Relaxed structures from a DFT study of F on O's site next to P on Si's site in Si2N2O (Cmc21)

They can include metastable forms, forms that only their symmetry keeps from distorting, and reference structures, such as a clean host or a free molecule. Many lattices were held, and may come from another functional. Learned potentials proposed many of the starting structures, and made any amorphous part.

A supercell with the defect (1 F, 64 N, 31 O, 1 P and 63 Si atoms, charge -2), relaxed in r2SCAN:
160
Lattice="4.4423 8.2515 -9.7118 -4.4423 -8.2515 -9.7118 -13.327 -2.7505 0" pbc="T T T"
N -1.959 -0.683 -18.672
Si -11.762 -3.566 -16.979
Si -10.45 -0.821 -17.003
Si -7.289 -0.809 -17.005
Si -1.595 -0.822 -16.997
O -13.346 -3.863 -16.751
O -8.871 -1.154 -16.799
N -11.385 -2.047 -16.256
N -6.379 -2.065 -16.242
N -2.496 -2.081 -16.244
N -6.924 0.677 -16.215
N -1.999 0.68 -16.248
Si -7.336 -4.66 -14.569
Si -11.77 -1.913 -14.582
Si -6.013 -1.92 -14.57
Si -2.86 -1.928 -14.57
Si -10.44 0.831 -14.567
Si -7.294 0.832 -14.558
Si -1.586 0.833 -14.582
Si -10.485 -4.682 -14.536
O -8.9 -4.321 -14.363
O -0.021 1.207 -14.381
O -4.436 -1.611 -14.324
O -8.87 1.152 -14.298
N -10.77 -6.25 -13.88
N -11.429 -3.414 -13.87
N -6.395 -3.425 -13.814
N -2.486 -3.434 -13.814
N -10.83 -0.672 -13.828
N -6.924 -0.68 -13.802
N -1.949 -0.675 -13.824
N -6.378 2.071 -13.787
N -2.518 2.06 -13.813
Si -1.537 -0.82 -12.151
Si -10.434 -6.27 -12.143
Si -7.337 -6.336 -12.141
Si -11.676 -3.617 -12.143
Si -6.016 -3.578 -12.147
Si -2.857 -3.571 -12.139
Si -10.464 -0.836 -12.15
Si -7.307 -0.833 -12.135
Si -6.02 1.926 -12.124
Si -2.875 1.915 -12.135
Si -1.563 4.666 -12.146
Si 1.589 4.67 -12.142
O -13.303 -3.835 -11.965
O -8.869 -6.761 -11.929
O -4.437 -3.883 -11.903
O -8.879 -1.144 -11.912
O -4.448 1.612 -11.868
O 0.012 4.348 -11.9
N -10.685 -4.771 -11.589
N -15.294 -7.582 -11.387
N -11.37 -7.576 -11.419
N -6.94 -4.819 -11.385
N -6.367 -2.068 -11.381
N -2.455 -2.069 -11.382
N -11.409 -2.038 -11.425
N -10.804 0.691 -11.391
N -6.931 0.674 -11.376
N -1.975 0.668 -11.376
N -6.399 3.431 -11.369
N -2.492 3.427 -11.387
N 1.954 6.182 -11.39
Si -11.731 -7.458 -9.752
Si -16.216 -10.187 -9.701
Si -14.918 -7.46 -9.718
Si -6.027 -7.431 -9.719
Si -7.242 -4.663 -9.711
Si -11.758 -1.91 -9.749
Si -5.953 -1.918 -9.717
Si -2.797 -1.906 -9.702
Si -10.445 0.809 -9.71
Si -7.3 0.814 -9.706
Si -1.559 0.851 -9.711
Si -6.025 3.576 -9.7
Si -2.876 3.577 -9.716
Si -1.559 6.313 -9.724
Si 1.589 6.311 -9.718
O -0.011 1.277 -9.554
O -13.338 -7.363 -9.494
O -4.46 -7.121 -9.462
O -4.381 -1.566 -9.481
O -8.87 1.133 -9.461
O -4.449 3.914 -9.475
O 0.017 6.609 -9.485
F -8.742 -4.282 -9.37
P -12.296 -4.879 -9.122
N -11.308 -8.94 -8.954
N -6.929 -6.178 -8.965
N -6.284 -3.441 -8.967
N -2.463 -3.428 -8.954
N -10.831 -0.679 -8.957
N -6.907 -0.698 -8.965
N -6.394 2.067 -8.954
N -2.53 2.067 -8.956
N -1.941 4.809 -8.963
N 1.971 4.814 -8.956
N -15.342 -8.935 -8.94
N -11.025 -6.157 -8.933
N -11.452 -3.325 -8.906
N -1.881 -0.662 -8.917
N -6.954 4.811 -8.948
Si -10.521 -6.277 -7.314
Si -7.354 -6.324 -7.303
Si -11.87 -3.662 -7.277
Si -5.985 -3.593 -7.279
Si -2.846 -3.572 -7.281
Si -10.473 -0.881 -7.283
Si -7.313 -0.849 -7.299
Si -6.056 1.933 -7.271
Si -2.915 1.951 -7.282
Si -1.572 4.677 -7.287
Si 1.587 4.652 -7.286
Si -1.581 -0.779 -7.213
O -8.929 -6.634 -7.131
O -8.88 -1.18 -7.071
O 0.004 4.345 -7.053
O -4.416 -3.931 -7.018
O -4.482 1.63 -7.044
O -13.408 -3.658 -6.637
N -6.967 0.662 -6.555
N -15.235 -7.555 -6.532
N -10.828 -4.813 -6.472
N -6.949 -4.821 -6.536
N -11.368 -2.096 -6.501
N -6.368 -2.081 -6.54
N -2.524 -2.056 -6.53
N -10.822 0.661 -6.531
N -2.04 0.72 -6.498
N -6.42 3.435 -6.522
N -2.512 3.453 -6.534
Si -7.317 -4.678 -4.855
Si -11.767 -1.932 -4.864
Si -6.016 -1.936 -4.861
Si -2.872 -1.917 -4.851
Si -10.453 0.809 -4.858
Si -7.302 0.808 -4.87
Si -1.582 0.851 -4.851
Si -10.454 -4.664 -4.836
O -8.876 -4.339 -4.567
O -4.447 -1.608 -4.599
O -8.881 1.132 -4.614
O -0.012 1.176 -4.583
N -6.365 -3.453 -4.111
N -11.381 -3.427 -4.072
N -2.485 -3.426 -4.104
N -10.843 -0.686 -4.091
N -6.965 -0.718 -4.125
N -1.961 -0.666 -4.096
N -2.498 2.096 -4.093
Si -11.758 -3.576 -2.417
Si -10.46 -0.837 -2.428
Si -7.309 -0.822 -2.442
Si -1.574 -0.819 -2.432
O -13.332 -3.904 -2.173
O -8.886 -1.168 -2.193
N -11.387 -2.072 -1.656
N -6.386 -2.079 -1.685
N -1.929 0.69 -1.679
